Relaxed surfaces of CaAg (Cmcm)

Miller indices refer to the conventional cell with roughly a = 4.1 Å, b = 11.5 Å, c = 4.7 Å. A slab's termination, or an adsorbate's site, needn't be the most stable one. Unless it was free, the lattice is the bulk crystal's, which may come from another functional.

A (010) slab (4 Ag and 4 Ca atoms), relaxed in RPBE:
8
Lattice="4.1601 0 0 0 4.7641 0 0 0 24.1096" pbc="T T F"
Ca 0 1.191 7.617
Ag 2.08 3.573 8.272
Ag 2.08 1.191 10.026
Ca 0 3.573 10.795
Ca 2.08 1.191 13.314
Ag 0 3.573 14.084
Ag 0 1.191 15.838
Ca 2.08 3.573 16.492

A (010) slab with H added as an adsorbate (8 Ag, 8 Ca and 1 H atoms), relaxed in RPBE with the first 8 atoms held:
17
Lattice="4.1601 4.7641 0 -4.1601 4.7641 0 0 0 24.1096" pbc="T T F"
Ca 0 1.191 6.367
Ca 0 5.955 6.367
Ag -2.08 3.573 7.022
Ag 2.08 3.573 7.022
Ag -2.08 5.955 8.776
Ag 2.08 5.955 8.776
Ca 0 3.573 9.545
Ca 0 8.337 9.545
Ca -2.08 5.955 12.074
Ca 2.08 5.955 12.074
Ag 0 3.573 12.806
Ag 0 8.337 12.831
Ag 0 1.086 14.524
Ag 0 6.06 14.524
Ca -1.843 3.573 15.417
Ca 1.843 3.573 15.417
H 0 3.573 16.664

A (010) slab with H added as an adsorbate (8 Ag, 8 Ca and 1 H atoms), relaxed in RPBE with the first 8 atoms held:
17
Lattice="4.1601 4.7641 0 -4.1601 4.7641 0 0 0 24.1096" pbc="T T F"
Ca 0 1.191 6.367
Ca 0 5.955 6.367
Ag -2.08 3.573 7.022
Ag 2.08 3.573 7.022
Ag -2.08 5.955 8.776
Ag 2.08 5.955 8.776
Ca 0 3.573 9.545
Ca 0 8.337 9.545
Ca -2.084 5.964 12.073
Ca 2.084 5.964 12.073
Ag 0 3.575 12.759
Ag 0 8.416 12.916
Ag 0 5.994 14.526
Ag 0 1.161 14.712
Ca -1.947 3.529 15.278
Ca 1.947 3.529 15.278
H 0 2.565 16.166

A (010) slab with H added as an adsorbate (8 Ag, 8 Ca and 1 H atoms), relaxed in RPBE with the first 8 atoms held:
17
Lattice="4.1601 4.7641 0 -4.1601 4.7641 0 0 0 24.1096" pbc="T T F"
Ca 0 1.191 6.367
Ca 0 5.955 6.367
Ag -2.08 3.573 7.022
Ag 2.08 3.573 7.022
Ag -2.08 5.955 8.776
Ag 2.08 5.955 8.776
Ca 0 3.573 9.545
Ca 0 8.337 9.545
Ca -2.08 5.955 12.03
Ca 2.08 5.955 12.132
Ag 0 3.573 12.813
Ag 0 8.337 12.813
Ag 0.083 1.191 14.603
Ag -0.083 5.955 14.603
Ca -2.08 3.545 15.206
Ca 2.08 3.601 15.206
H -2.08 5.955 15.356

A (010) slab with H added as an adsorbate (8 Ag, 8 Ca and 1 H atoms), relaxed in RPBE with the first 8 atoms held:
17
Lattice="4.1601 4.7641 0 -4.1601 4.7641 0 0 0 24.1096" pbc="T T F"
Ca 0 1.191 6.367
Ca 0 5.955 6.367
Ag -2.08 3.573 7.022
Ag 2.08 3.573 7.022
Ag -2.08 5.955 8.776
Ag 2.08 5.955 8.776
Ca 0 3.573 9.545
Ca 0 8.337 9.545
Ca -2.091 5.955 12.079
Ca 2.091 5.955 12.079
Ag 0 3.534 12.869
Ag 0 8.376 12.869
Ag 0 5.955 14.569
Ag 0 1.191 14.699
Ca -2.08 3.573 15.298
Ca 2.08 3.573 15.298
H 0 1.191 16.475

A (010) slab with OH added as an adsorbate (8 Ag, 8 Ca, 1 H and 1 O atoms), relaxed in RPBE with the first 8 atoms held:
18
Lattice="4.1601 4.7641 0 -4.1601 4.7641 0 0 0 24.1096" pbc="T T F"
Ca 0 1.191 6.367
Ca 0 5.955 6.367
Ag -2.08 3.573 7.022
Ag 2.08 3.573 7.022
Ag -2.08 5.955 8.776
Ag 2.08 5.955 8.776
Ca 0 3.573 9.545
Ca 0 8.337 9.545
Ca -2.081 5.956 12.072
Ca 2.081 5.956 12.072
Ag 0 3.576 12.805
Ag 0 8.339 12.836
Ag 0 1.323 14.5
Ag 0 5.824 14.501
Ca -2.339 3.576 15.457
Ca 2.339 3.576 15.457
O 0 8.278 16.823
H 0 7.823 17.681
